Relaxed structures: P-62m Pt2Ge(10-10) on I4/mmm MoSi2(001)

4 cells of Pt2Ge(10-10) on 9 of MoSi2(001), with [1-21-6] along [100]; the film is strained by +1.1% and −4.4% in the plane and +2.6% along its normal. The learned potential PET-MAD placed the film on the substrate, for up to three pairs of terminations. DFT then relaxed up to 6 Å on each side of the interface, with the rest of the substrate held and the rest of the film rigid, and the same atoms of each slab alone.

The interface (24 Ge, 27 Mo, 48 Pt and 54 Si atoms), relaxed in r2SCAN+rVV10:
153
Lattice="9.5937 0 0 0 9.5937 0 0 0 35.84" pbc="T T F"
Si 1.601 1.596 6.742
Si 4.799 1.596 6.742
Si 7.997 1.596 6.742
Si 1.601 4.794 6.742
Si 4.799 4.794 6.742
Si 7.997 4.794 6.742
Si 1.601 7.992 6.742
Si 4.799 7.992 6.742
Si 7.997 7.992 6.742
Mo 0 3.196 7.981
Mo 3.198 3.196 7.981
Mo 6.396 3.196 7.981
Mo 0 6.394 7.981
Mo 3.198 6.394 7.981
Mo 6.396 6.394 7.981
Mo 0 9.592 7.981
Mo 3.198 9.592 7.981
Mo 6.396 9.592 7.981
Si 1.599 1.598 9.238
Si 4.797 1.598 9.238
Si 7.995 1.598 9.238
Si 1.599 4.795 9.238
Si 4.797 4.795 9.238
Si 7.995 4.795 9.238
Si 1.599 7.993 9.238
Si 4.797 7.993 9.238
Si 7.995 7.993 9.238
Si 0 0 10.541
Si 3.198 0 10.541
Si 6.396 0 10.541
Si 0 3.198 10.541
Si 3.198 3.198 10.541
Si 6.396 3.198 10.541
Si 0 6.396 10.541
Si 3.198 6.396 10.541
Si 6.396 6.396 10.541
Mo 1.599 1.599 11.813
Mo 4.797 1.599 11.813
Mo 7.995 1.599 11.813
Mo 1.599 4.797 11.813
Mo 4.797 4.797 11.813
Mo 7.995 4.797 11.813
Mo 1.599 7.995 11.813
Mo 4.797 7.995 11.813
Mo 7.995 7.995 11.813
Si 9.591 0 13.084
Si 0.007 3.187 13.107
Si 3.196 3.206 13.118
Si 6.388 3.205 13.101
Si 0.002 6.39 13.11
Si 3.206 6.386 13.126
Si 6.378 6.396 13.122
Si 3.197 9.593 13.109
Si 6.398 9.58 13.102
Si 1.612 1.607 14.449
Si 4.796 1.599 14.414
Si 7.98 1.597 14.394
Si 1.605 4.795 14.433
Si 7.989 4.797 14.415
Si 1.6 7.984 14.406
Si 7.996 7.965 14.444
Si 4.78 4.794 14.454
Si 4.773 7.985 14.456
Mo 9.59 9.569 15.62
Mo 3.216 0.017 15.715
Mo 6.428 0.009 15.727
Mo 9.551 3.145 15.725
Mo 3.199 3.186 15.708
Mo 6.387 3.205 15.669
Mo 3.189 6.391 15.722
Mo 9.589 6.367 15.713
Mo 6.39 6.409 15.761
Si 7.947 1.542 16.943
Si 4.871 1.615 16.901
Si 1.557 4.591 16.899
Si 7.967 4.759 16.882
Si 1.613 8.033 16.851
Si 4.804 4.859 16.993
Si 4.959 8.068 17.009
Si 1.249 1.438 17.064
Si 8.095 8.241 17.059
Pt 3.02 1.73 18.398
Pt 1.491 6.257 18.438
Pt 8.178 6.425 18.451
Pt 3.253 8.553 18.538
Pt 0.355 9.092 18.496
Pt 5.444 3.234 18.569
Pt 8.334 3.236 18.596
Pt 5.852 0.383 18.683
Ge 3.78 5.462 19.3
Ge 1.182 3.163 19.396
Ge 6.231 7.655 19.402
Ge 8.23 0.815 19.55
Ge 7.382 4.131 20.803
Ge 0.233 6.656 20.768
Ge 5.017 1.715 20.86
Pt 4.351 7.23 20.88
Ge 2.543 9.053 20.925
Pt 1.971 4.871 20.953
Pt 2.551 1.944 21.15
Pt 9.183 2.405 21.225
Pt 4.916 4.24 21.158
Pt 7.41 6.546 21.214
Pt 0.11 9.096 21.212
Pt 6.753 9.466 21.305
Pt 6.765 2.397 22.666
Pt 9.253 4.8 22.674
Pt 2.08 7.139 22.666
Pt 4.353 9.508 22.689
Ge 3.696 5.362 23.036
Ge 8.475 0.654 23.103
Ge 1.351 3.065 23.061
Ge 6.029 7.708 23.056
Pt 6.464 5.12 23.444
Pt 1.669 0.319 23.456
Pt 4.062 2.709 23.45
Pt 8.913 7.513 23.468
Pt 6.377 0.382 24.779
Pt 8.775 2.78 24.779
Pt 1.58 5.179 24.779
Pt 3.978 7.577 24.779
Ge 3.714 0.752 24.968
Ge 6.112 3.151 24.968
Ge 8.511 5.549 24.968
Ge 1.315 7.947 24.968
Pt 1.976 2.369 25.329
Pt 4.375 4.768 25.329
Pt 6.773 7.166 25.329
Pt 9.172 9.565 25.329
Pt 7.008 2.127 26.923
Pt 9.406 4.526 26.923
Pt 2.211 6.924 26.923
Pt 4.609 9.322 26.923
Ge 0 1.945 27.028
Ge 2.398 4.343 27.028
Ge 4.797 6.742 27.028
Ge 7.195 9.14 27.028
Pt 1.764 0.172 27.3
Pt 4.163 2.571 27.3
Pt 6.561 4.969 27.3
Pt 8.96 7.368 27.3
Pt 8.776 0.358 28.744
Pt 1.581 2.757 28.744
Pt 3.979 5.155 28.744
Pt 6.378 7.553 28.744
Pt 5.901 0.835 29.109
Ge 3.396 0.945 29.108
Pt 8.3 3.234 29.109
Ge 5.795 3.343 29.108
Pt 1.104 5.632 29.109
Ge 8.193 5.741 29.108
Pt 3.503 8.031 29.109
Ge 0.998 8.14 29.108

The strained slab of P-62m Pt2Ge(10-10) alone (24 Ge and 48 Pt atoms), relaxed in r2SCAN+rVV10:
72
Lattice="9.5937 0 0 0 9.5937 0 0 0 24" pbc="T T F"
Pt 1.188 0.699 6.987
Ge 8.263 0.819 6.967
Pt 3.587 3.098 6.987
Ge 1.067 3.218 6.967
Pt 5.985 5.496 6.987
Ge 3.466 5.616 6.967
Pt 8.383 7.894 6.987
Ge 5.864 8.015 6.967
Pt 4.054 0.232 7.306
Pt 6.452 2.631 7.306
Pt 8.85 5.029 7.306
Pt 1.655 7.428 7.306
Pt 6.573 0.112 8.745
Pt 8.971 2.51 8.745
Pt 1.776 4.908 8.745
Pt 4.174 7.307 8.745
Ge 4.754 1.931 8.989
Ge 7.152 4.329 8.989
Ge 9.55 6.728 8.989
Ge 2.355 9.126 8.989
Pt 2.169 2.117 9.205
Pt 4.568 4.516 9.205
Pt 6.966 6.914 9.205
Pt 9.365 9.313 9.205
Pt 6.732 2.347 10.616
Pt 9.131 4.745 10.616
Pt 1.935 7.144 10.616
Pt 4.334 9.542 10.616
Ge 8.407 0.702 11.124
Ge 1.212 3.101 11.124
Ge 3.61 5.499 11.124
Ge 6.009 7.897 11.124
Pt 1.6 0.299 11.342
Pt 3.998 2.698 11.342
Pt 6.397 5.096 11.342
Pt 8.795 7.495 11.342
Pt 6.364 0.317 12.736
Pt 8.762 2.715 12.736
Pt 1.567 5.114 12.736
Pt 3.966 7.512 12.736
Ge 3.701 0.687 12.925
Ge 6.1 3.086 12.925
Ge 8.498 5.484 12.925
Ge 1.303 7.883 12.925
Pt 1.964 2.305 13.285
Pt 4.362 4.703 13.285
Pt 6.761 7.102 13.285
Pt 9.159 9.5 13.285
Pt 6.995 2.062 14.88
Pt 9.393 4.461 14.88
Pt 2.198 6.859 14.88
Pt 4.597 9.258 14.88
Ge 9.581 1.88 14.985
Ge 2.386 4.279 14.985
Ge 4.784 6.677 14.985
Ge 7.183 9.075 14.985
Pt 1.752 0.108 15.257
Pt 4.15 2.506 15.257
Pt 6.549 4.904 15.257
Pt 8.947 7.303 15.257
Pt 8.764 0.293 16.701
Pt 1.568 2.692 16.701
Pt 3.967 5.09 16.701
Pt 6.365 7.489 16.701
Pt 5.889 0.77 17.065
Ge 3.384 0.88 17.065
Pt 8.287 3.169 17.065
Ge 5.782 3.278 17.065
Pt 1.092 5.567 17.065
Ge 8.181 5.677 17.065
Pt 3.49 7.966 17.065
Ge 0.985 8.075 17.065
